Relaxed point defects in ZnPtO3 (R-3)

Each is one defect in a periodic cell, named by the atoms that it adds and removes. Nearby atoms may have rearranged, and its site needn't be the most stable one. Unless it was free, the lattice is the bulk crystal's, which may come from another functional.

Pt in place of one Zn atom (O48Pt17Zn15, charge +2), loosely relaxed in r2SCAN:
80
Lattice="-5.2276 -9.0544 0 -10.4551 0 0 -5.2276 -3.0181 -9.1682" pbc="T T T"
Pt -10.47 -9.061 -9.072
Pt -13.061 -4.513 -9.073
Pt -7.826 -4.54 -9.074
Pt -15.681 -9.055 -9.041
O -9.719 -7.457 -8.061
O -12.048 -5.964 -8.062
O -9.589 -4.693 -8.061
O -14.656 -10.521 -8.042
O -9.477 -10.53 -8.047
O -17.462 -9.211 -8.043
O -12.222 -9.216 -8.05
O -14.924 -7.435 -8.044
O -6.814 -5.979 -8.049
O -14.828 -4.637 -8.048
O -12.323 -2.915 -8.049
O -7.053 -2.944 -8.05
Zn -13.041 -7.533 -7.403
Zn -7.861 -7.53 -7.401
Zn -10.453 -3.048 -7.401
Pt -5.228 -3.02 -7.163
Zn -18.195 -10.491 -6.387
Zn -13.185 -10.512 -6.385
Zn -15.665 -6.165 -6.387
Zn -10.456 -6.039 -6.386
O -16.393 -10.664 -5.692
O -11.257 -10.723 -5.732
O -13.93 -8.864 -5.691
O -8.694 -8.903 -5.717
O -16.717 -7.633 -5.693
O -11.469 -7.607 -5.718
O -13.812 -6.127 -5.72
O -8.585 -6.135 -5.719
O -11.302 -4.37 -5.719
O -5.992 -4.389 -5.734
O -8.849 -3.079 -5.721
O -14.11 -3.001 -5.734
Pt -15.68 -9.055 -4.676
Pt -10.457 -9.06 -4.717
Pt -13.066 -4.521 -4.719
Pt -7.834 -4.53 -4.721
Pt -7.849 -7.552 -4.48
Pt -13.064 -7.53 -4.478
Pt -10.438 -3.025 -4.48
Pt -5.223 -3.018 -4.389
O -12.051 -8.995 -3.484
O -6.835 -9.003 -3.468
O -14.828 -7.685 -3.468
O -9.631 -7.723 -3.483
O -12.317 -5.902 -3.482
O -7.089 -5.94 -3.486
O -9.402 -4.485 -3.483
O -12.212 -3.175 -3.483
O -9.69 -1.421 -3.468
O -4.188 -4.457 -3.448
O -6.987 -3.196 -3.448
O -4.495 -1.404 -3.446
Zn -10.448 -6.036 -2.813
Zn -5.226 -6.035 -2.795
Zn -7.833 -1.504 -2.794
Zn -2.603 -1.514 -2.795
Zn -15.682 -9.056 -1.809
Zn -10.458 -9.048 -1.783
Zn -13.058 -4.533 -1.784
Zn -7.846 -4.537 -1.787
O -8.579 -9.156 -1.126
O -13.811 -9.145 -1.137
O -11.322 -7.377 -1.103
O -6.085 -7.392 -1.138
O -14.092 -6.1 -1.126
O -8.86 -6.12 -1.105
O -11.176 -4.615 -1.104
O -5.969 -4.631 -1.122
O -8.688 -2.856 -1.126
O -3.457 -2.86 -1.121
O -11.462 -1.575 -1.136
O -6.247 -1.568 -1.121
Pt -13.079 -7.554 -0.12
Pt -7.827 -7.551 -0.119
Pt -10.452 -3.005 -0.117
Pt -5.225 -3.02 -0.117

Pt in place of one Zn atom (O48Pt17Zn15, charge +1, atomic moments summing to 1 μB), loosely relaxed in r2SCAN:
80
Lattice="-5.2276 -9.0544 0 -10.4551 0 0 -5.2276 -3.0181 -9.1682" pbc="T T T"
Pt -10.466 -9.071 -9.071
Pt -13.046 -4.558 -9.082
Pt -7.809 -4.557 -9.082
Pt -15.687 -9.083 -9.049
O -9.481 -10.532 -8.054
O -14.921 -7.474 -8.061
O -9.708 -7.47 -8.058
O -12.031 -5.995 -8.065
O -6.798 -6.006 -8.069
O -14.791 -4.758 -8.079
O -9.577 -4.703 -8.068
O -7.065 -2.953 -8.065
O -12.328 -2.949 -8.053
O -14.656 -10.529 -8.032
O -17.47 -9.233 -8.043
O -12.222 -9.224 -8.04
Zn -13.049 -7.544 -7.387
Zn -7.85 -7.541 -7.394
Zn -10.456 -3.056 -7.408
Pt -5.238 -3.021 -7.198
Zn -18.221 -10.482 -6.376
Zn -13.144 -10.503 -6.364
Zn -15.669 -6.124 -6.421
Zn -10.454 -6.033 -6.384
O -16.405 -10.643 -5.702
O -13.935 -8.854 -5.69
O -8.71 -8.888 -5.686
O -16.714 -7.61 -5.705
O -11.474 -7.581 -5.689
O -13.819 -6.119 -5.724
O -8.582 -6.119 -5.724
O -11.301 -4.355 -5.733
O -6.008 -4.36 -5.735
O -8.851 -3.065 -5.731
O -14.116 -2.988 -5.739
O -11.29 -10.62 -5.605
Pt -15.688 -9.037 -4.68
Pt -10.473 -9.018 -4.658
Pt -13.073 -4.504 -4.731
Pt -7.835 -4.509 -4.724
Pt -13.077 -7.512 -4.469
Pt -7.847 -7.527 -4.474
Pt -10.443 -3.008 -4.493
Pt -5.233 -2.985 -4.4
O -6.839 -8.987 -3.465
O -14.84 -7.676 -3.461
O -12.327 -5.888 -3.486
O -7.085 -5.915 -3.485
O -9.415 -4.466 -3.495
O -4.195 -4.451 -3.471
O -12.215 -3.156 -3.5
O -9.696 -1.407 -3.475
O -12.068 -8.953 -3.437
O -9.599 -7.665 -3.444
O -6.993 -3.177 -3.449
O -4.497 -1.384 -3.422
Zn -10.456 -6.009 -2.792
Zn -5.225 -6.021 -2.795
Zn -7.835 -1.491 -2.793
Zn -2.603 -1.506 -2.797
Zn -15.685 -9.065 -1.791
Zn -10.441 -9.052 -1.769
Zn -13.068 -4.553 -1.804
Zn -7.831 -4.557 -1.804
O -13.818 -9.179 -1.129
O -8.566 -9.166 -1.124
O -11.327 -7.411 -1.097
O -6.088 -7.4 -1.136
O -14.092 -6.118 -1.125
O -8.86 -6.118 -1.103
O -11.196 -4.674 -1.146
O -5.959 -4.639 -1.132
O -8.671 -2.892 -1.147
O -3.446 -2.879 -1.132
O -11.448 -1.599 -1.147
O -6.216 -1.577 -1.132
Pt -13.085 -7.582 -0.115
Pt -7.832 -7.559 -0.112
Pt -10.435 -3.058 -0.146
Pt -5.209 -3.033 -0.124

Zn in place of one Pt atom (O114Pt37Zn39, charge -2), loosely relaxed in r2SCAN:
190
Lattice="0 0 -13.7523 7.8413 10.5635 4.5841 13.0689 -1.5091 -4.5841" pbc="T T T"
O 14.073 0.038 -17.229
Zn 10.525 0.001 -15.506
O 7.089 -0.093 -14.882
O 12.33 -0.082 -14.86
O 9.593 1.66 -14.884
O 14.837 1.653 -14.868
O 12.027 2.947 -14.911
O 14.928 4.438 -14.872
Pt 7.837 1.508 -13.87
Pt 13.061 1.5 -13.869
Pt 15.678 6.044 -13.858
Pt 10.448 3.011 -13.657
Pt 15.68 3.022 -13.65
Pt 18.298 7.553 -13.641
O 3.375 0.092 -12.659
O 11.449 1.559 -12.654
O 8.588 0.096 -12.643
O 6.238 1.564 -12.639
O 3.467 2.863 -12.64
O 8.687 2.856 -12.634
O 13.92 2.9 -12.646
O 11.211 4.602 -12.629
O 16.427 4.627 -12.638
O 14.084 6.104 -12.625
O 16.531 7.397 -12.631
O 19.067 9.152 -12.645
O 13.782 0.192 -12.545
Zn 5.224 -0.002 -11.964
Zn 10.473 -0.038 -12.003
Zn 7.837 4.513 -11.96
Zn 13.074 4.527 -11.954
Zn 15.697 9.064 -11.949
Zn 0 0.001 -11.663
Zn 7.85 1.501 -10.973
Zn 13.097 1.476 -11.007
Zn 5.228 6.038 -10.96
Zn 10.455 6.03 -10.955
Zn 2.578 1.449 -10.922
Zn 15.697 6.035 -10.947
O 1.604 -0.075 -10.276
O 6.833 -0.057 -10.288
O 12.048 -0.06 -10.256
O 4.481 1.425 -10.301
O 9.709 1.411 -10.282
O 14.947 1.427 -10.256
O 12.234 3.146 -10.278
O 6.997 3.164 -10.294
O 4.214 4.47 -10.299
O 9.442 4.461 -10.291
O 14.674 4.474 -10.272
O 7.091 5.935 -10.293
O 12.318 5.93 -10.286
O 17.57 5.926 -10.327
O 9.608 7.69 -10.282
O 14.829 7.692 -10.288
O 12.056 8.992 -10.288
O 17.286 9.006 -10.284
Pt 5.227 3.022 -9.286
Pt 10.46 3.014 -9.276
Pt 15.688 3.025 -9.261
Pt 7.84 7.548 -9.275
Pt 13.064 7.538 -9.274
Pt 18.306 7.544 -9.285
Pt 5.223 0.009 -9.073
Pt 7.843 4.525 -9.065
Pt 13.069 4.521 -9.054
Pt 10.447 9.053 -9.057
Pt 15.68 9.051 -9.066
Pt 10.447 0.001 -9.044
Zn -0.001 0 -8.833
O 3.465 -0.131 -8.071
O 3.63 3.078 -8.058
O 8.857 3.077 -8.052
O 6.076 4.379 -8.055
O 11.301 4.379 -8.051
O 8.586 6.129 -8.056
O 6.232 7.595 -8.074
O 16.665 7.588 -8.062
O 8.677 8.92 -8.061
O 13.916 8.895 -8.053
O 8.674 -0.145 -8.036
O 13.923 -0.148 -8.03
O 5.97 1.612 -8.05
O 11.209 1.61 -8.04
O 14.09 3.082 -8.033
O 16.546 4.391 -8.045
O 13.809 6.128 -8.041
O 11.465 7.601 -8.046
O 19.079 8.822 -7.96
Zn 2.571 1.513 -7.419
Zn 7.831 1.52 -7.376
Zn 13.073 1.512 -7.368
Zn 5.227 6.041 -7.38
Zn 10.44 6.044 -7.366
Zn 15.679 6.042 -7.37
Zn 5.214 3.013 -6.39
Zn 10.455 3.017 -6.375
Zn 15.687 3.022 -6.372
Zn 13.06 7.56 -6.363
Zn 18.309 7.587 -6.423
Zn 13.067 -1.509 -6.342
Zn 7.805 7.606 -6.338
O 1.764 0.159 -5.671
O 6.982 0.155 -5.706
O 12.218 0.16 -5.708
O 4.207 1.449 -5.698
O 9.433 1.455 -5.709
O 14.672 1.458 -5.698
O 7.081 2.922 -5.71
O 12.321 2.928 -5.704
O 4.374 4.674 -5.704
O 9.604 4.678 -5.714
O 14.842 4.685 -5.702
O 6.834 5.97 -5.717
O 12.06 5.979 -5.704
O 17.295 6.004 -5.694
O 9.694 7.451 -5.7
O 14.924 7.454 -5.688
O 6.974 9.211 -5.691
O 12.22 9.237 -5.742
O 17.427 9.213 -5.671
Pt -0.001 0 -4.666
Pt 5.22 -0.003 -4.692
Pt 10.456 -0.001 -4.692
Pt 7.844 4.525 -4.702
Pt 13.076 4.527 -4.691
Pt 10.45 9.065 -4.7
Pt 15.673 9.056 -4.676
Pt 2.617 1.515 -4.46
Pt 7.838 1.509 -4.481
Pt 13.073 1.504 -4.473
Pt 5.236 6.035 -4.489
Pt 10.458 6.037 -4.482
Pt 15.687 6.041 -4.47
O 3.63 0.051 -3.455
O 8.855 0.064 -3.471
O 6.076 1.355 -3.468
O 11.3 1.369 -3.491
O 3.377 3.124 -3.452
O 8.594 3.112 -3.471
O 13.821 3.112 -3.463
O 6.251 4.587 -3.466
O 11.475 4.587 -3.469
O 16.695 4.581 -3.466
O 8.691 5.881 -3.475
O 13.925 5.878 -3.457
O 5.993 7.627 -3.487
O 11.233 7.621 -3.478
O 14.061 9.117 -3.46
O 16.422 7.644 -3.449
O 8.957 9.095 -3.376
O 19.303 9.115 -3.446
Zn 5.241 3.022 -2.792
Zn 10.458 3.017 -2.796
Zn 15.682 3.003 -2.782
Zn 13.066 7.541 -2.786
Zn 18.291 7.548 -2.784
Zn 7.864 7.58 -2.834
Zn 5.224 -0.001 -1.791
Zn 7.841 4.541 -1.805
Zn 13.058 4.515 -1.779
Zn 10.411 9.045 -1.839
Zn 15.675 9.058 -1.787
O 1.869 -0.098 -1.123
O 4.383 1.666 -1.124
O 6.829 2.969 -1.126
O 4.483 4.439 -1.122
O 9.7 4.439 -1.12
O 6.992 6.195 -1.113
O 12.219 6.181 -1.104
O 17.441 6.189 -1.12
O 9.444 7.468 -1.087
O 14.657 7.494 -1.118
O 7.095 8.956 -1.088
O 12.289 8.959 -1.11
O 17.537 8.961 -1.114
Pt 2.61 1.508 -0.107
Pt 5.228 6.044 -0.108
Pt 10.457 6.028 -0.092
Pt 5.227 3.021 0.103
Pt 7.843 7.539 0.124
Pt 13.061 7.548 0.114
O 5.975 4.624 1.116
O 8.857 6.078 1.133
O 6.069 7.394 1.128
O 11.306 7.384 1.135
O 8.591 9.143 1.138
O 13.823 9.151 1.118
Zn 10.454 9.05 1.8
O 6.82 8.993 3.46

One Zn vacancy (O114Pt38Zn37, charge -2), relaxed in r2SCAN:
189
Lattice="0 0 -13.7523 7.8413 10.5635 4.5841 13.0689 -1.5091 -4.5841" pbc="T T T"
O 14.078 0.018 -17.284
Zn 10.561 -0.051 -15.59
O 7.104 -0.095 -14.889
O 9.635 1.645 -14.881
O 14.835 1.647 -14.866
O 12.063 2.963 -14.855
O 14.936 4.427 -14.855
O 12.336 -0.044 -14.821
Pt 7.856 1.511 -13.885
Pt 13.076 1.519 -13.831
Pt 15.67 6.028 -13.833
Pt 10.458 3.018 -13.644
Pt 15.689 3.009 -13.64
Pt 18.28 7.534 -13.624
O 6.251 1.57 -12.66
O 3.479 2.895 -12.667
O 8.685 2.873 -12.652
O 19.082 9.166 -12.7
O 3.377 0.108 -12.637
O 8.596 0.111 -12.638
O 13.83 0.089 -12.636
O 11.477 1.59 -12.608
O 13.944 2.885 -12.609
O 11.202 4.628 -12.624
O 16.431 4.611 -12.617
O 14.069 6.096 -12.604
O 16.505 7.385 -12.603
Zn 5.23 0.014 -11.951
Zn 10.47 0.009 -11.977
Zn 7.836 4.532 -11.976
Zn 13.068 4.521 -11.936
Zn 15.681 9.064 -11.947
Zn 2.516 1.444 -11.005
Zn 7.846 1.506 -10.983
Zn 5.219 6.039 -10.971
Zn 10.469 6.041 -10.967
Zn 13.084 1.5 -10.941
Zn 15.683 6.044 -10.944
O 6.82 -0.057 -10.294
O 12.065 -0.05 -10.283
O 4.448 1.397 -10.296
O 9.701 1.446 -10.31
O 14.957 1.419 -10.311
O 6.982 3.159 -10.314
O 12.235 3.174 -10.281
O 4.206 4.458 -10.304
O 9.45 4.463 -10.302
O 14.671 4.478 -10.266
O 7.085 5.914 -10.317
O 12.326 5.935 -10.259
O 17.539 5.948 -10.27
O 9.623 7.693 -10.282
O 14.836 7.703 -10.271
O 12.087 8.998 -10.251
O 17.294 9.007 -10.283
O 1.635 -0.098 -10.237
Pt 5.221 3.005 -9.3
Pt 10.466 3.019 -9.279
Pt 15.684 3.015 -9.274
Pt 7.843 7.525 -9.296
Pt 13.082 7.539 -9.249
Pt 18.284 7.548 -9.247
Pt 0 0 -9.101
Pt 5.225 -0.002 -9.059
Pt 10.45 0.011 -9.088
Pt 7.842 4.512 -9.086
Pt 15.687 9.065 -9.056
Pt 13.078 4.515 -9.034
Pt 10.474 9.046 -9.039
O 8.693 -0.143 -8.064
O 13.97 -0.142 -8.098
O 5.985 1.606 -8.068
O 11.219 1.598 -8.052
O 3.639 3.064 -8.053
O 8.861 3.076 -8.064
O 6.075 4.366 -8.076
O 8.609 6.104 -8.084
O 6.246 7.585 -8.054
O 8.658 8.926 -8.117
O 19.146 8.915 -8.052
O 3.479 -0.171 -8.023
O 14.083 3.042 -8.037
O 11.311 4.363 -8.03
O 16.529 4.369 -8.039
O 13.824 6.118 -8.021
O 11.49 7.584 -8.018
O 16.667 7.617 -8.024
O 13.929 8.907 -8.033
Zn 2.613 1.492 -7.393
Zn 7.847 1.513 -7.391
Zn 5.238 6.027 -7.367
Zn 10.447 6.03 -7.363
Zn 15.688 6.039 -7.352
Zn 13.076 1.392 -7.329
Zn 5.222 3.016 -6.399
Zn 10.462 3.024 -6.387
Zn 15.672 3.028 -6.383
Zn 13.063 7.543 -6.359
Zn 18.297 7.563 -6.357
Zn 7.834 7.664 -6.422
O 1.765 0.141 -5.699
O 6.981 0.149 -5.717
O 4.242 1.439 -5.726
O 9.42 1.472 -5.732
O 14.664 1.47 -5.696
O 7.086 2.938 -5.73
O 12.301 2.951 -5.666
O 4.381 4.686 -5.71
O 9.599 4.692 -5.72
O 14.835 4.69 -5.674
O 6.827 6.014 -5.713
O 12.049 5.979 -5.686
O 17.271 5.991 -5.697
O 14.924 7.45 -5.682
O 9.691 7.457 -5.699
O 6.939 9.197 -5.653
O 12.217 9.199 -5.686
O 17.431 9.226 -5.727
O 12.251 0.13 -5.634
Pt 0 0.001 -4.653
Pt 5.222 -0.01 -4.694
Pt 10.436 0.009 -4.711
Pt 7.832 4.54 -4.717
Pt 13.068 4.542 -4.665
Pt 10.46 9.044 -4.662
Pt 15.685 9.058 -4.69
Pt 2.625 1.508 -4.503
Pt 7.827 1.516 -4.501
Pt 13.066 1.53 -4.454
Pt 5.226 6.04 -4.475
Pt 10.444 6.036 -4.472
Pt 15.689 6.05 -4.45
O 3.616 0.049 -3.468
O 8.823 0.057 -3.499
O 6.074 1.352 -3.48
O 11.286 1.362 -3.468
O 3.371 3.107 -3.48
O 8.584 3.121 -3.492
O 6.239 4.578 -3.484
O 8.675 5.881 -3.47
O 16.462 7.658 -3.454
O 8.845 9.106 -3.468
O 14.09 9.113 -3.455
O 19.276 9.153 -3.513
O 13.825 3.141 -3.433
O 11.46 4.592 -3.449
O 16.704 4.597 -3.446
O 13.928 5.895 -3.436
O 5.953 7.637 -3.439
O 11.209 7.609 -3.44
Zn 5.228 3.012 -2.806
Zn 10.441 3.014 -2.783
Zn 15.691 3.016 -2.779
Zn 13.064 7.549 -2.768
Zn 7.826 7.555 -2.81
Zn 18.394 7.611 -2.746
Zn 5.228 -0.009 -1.803
Zn 7.842 4.534 -1.815
Zn 13.074 4.523 -1.775
Zn 10.44 9.047 -1.773
Zn 15.679 9.041 -1.799
O 1.828 -0.111 -1.05
O 4.405 1.67 -1.148
O 6.841 2.959 -1.146
O 4.479 4.444 -1.133
O 9.708 4.427 -1.127
O 6.966 6.171 -1.142
O 12.224 6.182 -1.098
O 17.432 6.16 -1.084
O 9.433 7.465 -1.142
O 14.659 7.485 -1.091
O 12.313 8.944 -1.112
O 17.533 8.947 -1.113
O 7.08 8.966 -1.114
Pt 2.63 1.522 -0.126
Pt 5.221 6.046 -0.111
Pt 10.451 6.037 -0.106
Zn 0 0.001 -0.003
Pt 5.24 3.027 0.083
Pt 7.834 7.537 0.08
Pt 13.054 7.544 0.134
O 5.975 4.628 1.104
O 8.847 6.092 1.104
O 6.075 7.408 1.116
O 11.276 7.41 1.131
O 8.574 9.1 1.071
O 13.806 9.15 1.138
Zn 10.349 9.106 1.839
O 6.831 9.037 3.533
